Relaxed structures: Fm-3m KCl(100) on Fm-3m SnF3(100)

2 cells of KCl(100) on 1 of SnF3(100), with [010] along [011]; the film is strained by −1.6% and −1.6% in the plane and +0.6% along its normal. The learned potential PET-MAD placed the film on the substrate, for up to three pairs of terminations. DFT then relaxed up to 6 Å on each side of the interface, with the rest of the substrate held and the rest of the film rigid, and the same atoms of each slab alone.

The interface (12 Cl, 30 F, 12 K and 10 Sn atoms), relaxed in r2SCAN+rVV10:
64
Lattice="6.1395 0 0 0 6.1395 0 0 0 51.2" pbc="T T F"
F 6.086 0.199 6.721
F 1.417 4.397 8.341
Sn 3.082 2.627 8.404
F 4.707 4.386 8.377
Sn 6.131 5.793 8.55
F 1.4 1.028 9.013
F 4.718 1.019 9.05
F 3.069 3.047 10.547
F 0.011 5.295 10.472
Sn 0 0 12.576
F 1.667 1.667 12.576
F 4.472 1.667 12.576
Sn 3.07 3.07 12.576
F 1.667 4.472 12.576
F 4.472 4.472 12.576
F 3.07 3.07 14.559
F 0 0 14.934
Sn 0 0 16.917
F 1.402 1.402 16.917
F 4.737 1.402 16.917
Sn 3.07 3.07 16.917
F 1.402 4.737 16.917
F 4.737 4.737 16.917
F 0 0 18.9
F 3.07 3.07 19.276
Sn 0 0 21.259
F 1.667 1.667 21.259
F 4.472 1.667 21.259
Sn 3.07 3.07 21.259
F 1.667 4.472 21.259
F 4.472 4.472 21.259
F 3.043 3.049 23.254
F 0.876 0.273 23.469
F 5.205 4.54 24.217
F 4.843 1.27 24.817
Sn 0.118 6.003 25.236
Sn 3.76 3.251 25.362
F 1.532 4.674 25.562
F 1.075 1.294 26.137
F 5.017 5.303 26.588
Cl 4.108 2.562 28.421
K 1.032 2.517 28.569
K 4.1 5.649 28.935
Cl 1.063 5.585 28.966
Cl 1.031 2.55 31.844
K 4.101 2.57 31.861
K 1.036 5.622 31.977
Cl 4.107 5.639 31.984
K 1.031 2.563 35.053
Cl 4.101 2.563 35.053
Cl 1.031 5.633 35.053
K 4.101 5.633 35.053
Cl 1.031 2.563 38.192
K 4.101 2.563 38.192
K 1.031 5.633 38.192
Cl 4.101 5.633 38.192
K 1.041 2.57 41.326
Cl 4.108 2.569 41.327
Cl 1.038 5.639 41.327
K 4.11 5.64 41.326
K 4.104 2.568 44.431
K 1.035 5.638 44.431
Cl 1.034 2.568 44.456
Cl 4.104 5.638 44.456

The strained slab of Fm-3m KCl(100) alone (12 Cl and 12 K atoms), relaxed in r2SCAN+rVV10:
24
Lattice="6.1395 0 0 0 6.1395 0 0 0 28.8" pbc="T T F"
K 1.033 2.597 6.586
Cl 4.104 2.59 6.571
Cl 1.029 5.669 6.568
K 4.101 5.66 6.604
Cl 1.02 2.588 9.697
K 4.093 2.582 9.699
K 1.02 5.653 9.696
Cl 4.09 5.655 9.702
K 1.018 2.584 12.83
Cl 4.088 2.584 12.83
Cl 1.018 5.654 12.83
K 4.088 5.654 12.83
Cl 1.018 2.584 15.968
K 4.088 2.584 15.968
K 1.018 5.654 15.968
Cl 4.088 5.654 15.968
K 1.027 2.59 19.102
Cl 4.095 2.59 19.103
Cl 1.025 5.659 19.103
K 4.097 5.66 19.102
Cl 1.021 2.589 22.232
K 4.091 2.588 22.207
K 1.021 5.658 22.207
Cl 4.091 5.659 22.232
